Relaxed surfaces of LaAlO3 (Pm-3m)

Miller indices refer to the conventional cell with roughly a = 3.8 Å. A slab's termination, or an adsorbate's site, needn't be the most stable one. Unless it was free, the lattice is the bulk crystal's, which may come from another functional.

A (110) slab (3 Al, 3 La and 9 O atoms), relaxed in r2SCAN:
15
Lattice="3.7872 0 0 0 5.3559 0 0 0 23.6739" pbc="T T F"
O 1.894 1.63 8.106
O 0 5.174 9.033
La 0 2.589 9.073
Al 1.894 0.15 9.199
O 1.894 3.98 10.398
O 1.894 1.256 10.599
Al 1.894 2.65 11.837
O 0 2.694 11.837
La 0 5.265 11.837
O 1.894 1.256 13.075
O 1.894 3.98 13.275
Al 1.894 0.15 14.475
La 0 2.589 14.601
O 0 5.174 14.641
O 1.894 1.63 15.568

A (110) slab with F added as an adsorbate (6 Al, 1 F, 6 La and 18 O atoms, net moment 1 μB), relaxed in r2SCAN with the first 18 atoms held:
31
Lattice="3.7872 5.3559 0 -3.7872 5.3559 0 0 0 23.6739" pbc="T T F"
O -1.894 6.985 6.856
O 1.894 6.985 6.856
La 0 2.589 7.823
O 0 5.174 7.783
La 0 7.945 7.823
O 0 10.53 7.783
Al -1.894 5.506 7.949
Al 1.894 5.506 7.949
O -1.894 3.98 9.148
O 1.894 3.98 9.148
O -1.894 6.612 9.349
O 1.894 6.612 9.349
O 0 2.694 10.587
La 0 5.265 10.587
Al -1.894 8.006 10.587
Al 1.894 8.006 10.587
O 0 8.05 10.587
La 0 10.621 10.587
O 1.893 6.677 11.832
O -1.894 4.003 11.905
O -1.894 6.656 11.94
O 1.894 3.982 11.95
Al 1.893 5.456 13.143
O 0.036 5.22 13.209
O -0.036 10.576 13.209
Al -1.894 5.349 13.28
La -0.138 2.616 13.351
La 0.137 7.972 13.351
O -1.894 6.987 14.199
O 1.893 6.816 14.335
F -1.894 4.103 14.556

A (110) slab (6 Al, 6 La and 18 O atoms), relaxed in HSE06+D4 with the first 18 atoms held:
30
Lattice="3.7872 5.3559 0 -3.7872 5.3559 0 0 0 23.6739" pbc="T T F"
O -1.894 6.985 6.856
O 1.894 6.985 6.856
La 0 2.589 7.823
O 0 5.174 7.783
La 0 7.945 7.823
O 0 10.53 7.783
Al -1.894 5.506 7.949
Al 1.894 5.506 7.949
O -1.894 3.98 9.148
O 1.894 3.98 9.148
O -1.894 6.612 9.349
O 1.894 6.612 9.349
O 0 2.694 10.587
La 0 5.265 10.587
Al -1.894 8.006 10.587
Al 1.894 8.006 10.587
O 0 8.05 10.587
La 0 10.621 10.587
O -1.894 6.602 11.797
O 1.894 6.602 11.797
O -1.894 3.974 12.012
O 1.894 3.974 12.012
Al -1.894 5.506 13.196
Al 1.894 5.506 13.196
La 0 2.581 13.305
O 0 5.173 13.344
La 0 7.937 13.305
O 0 10.529 13.344
O -1.894 6.99 14.272
O 1.894 6.99 14.272

A (110) slab with F added as an adsorbate (6 Al, 1 F, 6 La and 18 O atoms, net moment 1 μB), relaxed in HSE06+D4 with the first 18 atoms held:
31
Lattice="3.7872 5.3559 0 -3.7872 5.3559 0 0 0 23.6739" pbc="T T F"
O -1.894 6.985 6.856
O 1.894 6.985 6.856
La 0 2.589 7.823
O 0 5.174 7.783
La 0 7.945 7.823
O 0 10.53 7.783
Al -1.894 5.506 7.949
Al 1.894 5.506 7.949
O -1.894 3.98 9.148
O 1.894 3.98 9.148
O -1.894 6.612 9.349
O 1.894 6.612 9.349
O 0 2.694 10.587
La 0 5.265 10.587
Al -1.894 8.006 10.587
Al 1.894 8.006 10.587
O 0 8.05 10.587
La 0 10.621 10.587
O 1.893 6.676 11.812
O -1.894 4 11.89
O 1.894 3.988 11.936
O -1.894 6.676 11.958
Al 1.893 5.458 13.118
O 0.033 5.217 13.167
Al -1.894 5.339 13.249
O -0.033 10.573 13.167
La -0.144 2.611 13.291
La 0.144 7.967 13.291
O -1.894 6.987 14.165
O 1.893 6.823 14.289
F -1.894 4.101 14.52
